Relaxed surfaces of MgAs4 (P21/c)

Miller indices refer to the conventional cell with roughly a = 5.5 Å, b = 5.4 Å, c = 8.0 Å, beta = 100.0°. A slab's termination, or an adsorbate's site, needn't be the most stable one. Unless it was free, the lattice is the bulk crystal's, which may come from another functional.

A (100) slab (24 As and 6 Mg atoms), relaxed in r2SCAN:
30
Lattice="5.4742 0 0 0 8.0535 0 0 0 30.2792" pbc="T T F"
Mg 0.063 0.048 8.287
As 1.249 2.33 8.35
As 1.645 6.042 8.309
As 4.778 3.586 9.155
As 3.224 7.556 9.328
As 2.02 1.358 10.441
As 0.662 5.238 10.382
As 3.916 2.658 11.233
As 4.354 6.667 11.281
Mg 5.465 0.819 12.501
Mg 2.74 4.822 12.47
As 1.136 2.997 13.702
As 1.602 7.015 13.696
As 4.804 4.383 14.547
As 3.401 0.356 14.55
As 2.067 2.07 15.732
As 0.664 6.097 15.729
As 3.873 3.456 16.578
As 4.339 7.491 16.584
Mg 0.003 1.631 17.81
Mg 2.727 5.634 17.778
As 1.179 3.795 19.046
As 1.617 7.84 18.998
As 4.757 5.095 19.838
As 3.399 1.215 19.897
As 0.486 6.951 20.951
As 2.04 2.867 21.124
As 3.986 4.123 21.929
As 4.383 0.411 21.97
Mg 2.8 6.405 21.992

A (100) slab (24 As and 6 Mg atoms), relaxed in r2SCAN with the first 14 atoms held:
30
Lattice="5.4742 0 0 0 8.0535 0 0 0 29.4331" pbc="T T F"
As 1.136 2.184 11.634
As 1.601 6.211 11.634
As 4.806 3.575 12.48
As 3.405 7.602 12.48
As 2.069 1.26 13.665
As 0.668 5.287 13.665
As 3.874 2.651 14.511
As 4.338 6.678 14.511
Mg 0 0.809 15.732
Mg 2.737 4.836 15.732
As 1.136 2.993 16.953
As 1.601 7.02 16.953
As 3.405 0.357 17.799
As 4.806 4.384 17.799
As 0.19 2.264 7.315
As 2.547 6.291 7.315
As 1.9 0.567 8.465
As 0.837 4.594 8.465
As 3.96 1.762 9.072
As 4.251 5.789 9.072
Mg 2.8 3.989 10.448
Mg 5.411 8.016 10.448
As 2.163 2.05 18.964
As 0.574 6.077 18.964
As 3.795 3.723 19.935
As 4.416 7.75 19.935
Mg 0.968 1.056 21.142
Mg 1.769 5.082 21.142
As 5.288 3.328 21.776
As 2.923 7.355 21.776

A (010) slab (24 As and 6 Mg atoms), relaxed in r2SCAN:
30
Lattice="5.3809 0 0 -1.2104 7.9621 0 0 0 31.2068" pbc="T T F"
As -0.736 5.652 7.98
As 1.251 7.134 8.144
Mg 0.077 3.375 9.084
As 1.655 1.123 9.425
As 3.085 6.368 9.751
As 3.771 1.835 10.398
As 1.643 4.703 10.872
Mg 0.227 0.133 11.496
As 3.05 3.23 12.223
As 0.485 6.015 12.556
As 1.111 2.102 13.166
As 2.36 7.242 13.533
Mg -0.416 4.036 14.261
As 2.155 0.786 14.906
As 3.408 5.995 15.344
As 4.013 2.014 15.863
As 1.55 4.767 16.301
Mg 0.189 0.055 16.946
As 2.966 3.261 17.674
As 0.506 6.083 18.041
As 1.09 2.034 18.651
As 2.444 7.211 18.983
Mg -0.378 4.114 19.711
As 2.248 0.722 20.335
As 3.166 5.816 20.809
As 3.69 2.387 21.456
As 1.05 5.104 21.782
Mg -0.528 7.356 22.123
As 1.857 3.153 23.063
As -0.131 1.671 23.226

A (110) slab (48 As and 12 Mg atoms), relaxed in r2SCAN:
60
Lattice="8.0535 0 0 1.6175 15.2665 0 0 0 25.8466" pbc="T T F"
As 1.181 7.557 7.515
As 0.338 0.76 7.799
Mg 1.444 10.109 8.045
As 5.934 9.334 8.177
As 5.311 1.593 8.25
As 7.359 3.013 8.486
As 7.267 11.307 8.745
As 2.857 3.984 9.029
As 7.193 7.376 8.971
As 3.388 11.611 9.052
As 8.129 14.908 9.075
Mg 4.815 5.853 9.333
Mg 5.554 13.352 9.304
As 2.811 7.603 9.392
As 2.121 0.155 9.472
As 4.27 9.532 9.976
As 3.685 1.974 10.061
As 7.844 2.844 10.89
As 1.421 4.713 10.884
As 8.293 10.612 10.87
As 1.991 12.376 10.926
Mg 8.817 7.58 11.121
Mg 0.013 0.026 11.233
As 5.406 5.789 12.034
As 6.054 13.387 12.094
As 6.281 3.599 12.59
As 6.748 7.641 12.835
As 6.99 11.27 12.797
As 7.445 15.232 12.801
Mg 4.027 1.963 12.923
Mg 4.836 9.596 12.923
As 2.226 3.96 13.046
As 2.681 7.922 13.05
As 2.923 11.551 13.011
As 1.773 0.327 13.257
As 3.617 5.806 13.753
As 4.265 13.404 13.813
Mg 8.04 3.9 14.614
Mg 8.907 11.612 14.726
As 7.68 6.816 14.921
As 0.21 1.081 14.957
As 1.378 8.58 14.977
As 8.25 14.479 14.963
As 4.368 1.952 15.786
As 5.401 9.66 15.871
As 5.932 3.771 16.374
Mg 4.117 5.84 16.543
As 6.86 11.59 16.455
Mg 4.856 13.34 16.514
As 1.542 4.285 16.771
As 6.283 7.582 16.794
As 6.814 15.208 16.817
As 2.478 11.816 16.875
As 2.404 7.885 17.102
As 0.694 0.913 17.36
As 2.743 2.333 17.596
As 3.737 9.859 17.67
Mg 8.227 9.083 17.801
As 7.715 3.166 18.047
As 8.49 11.635 18.332
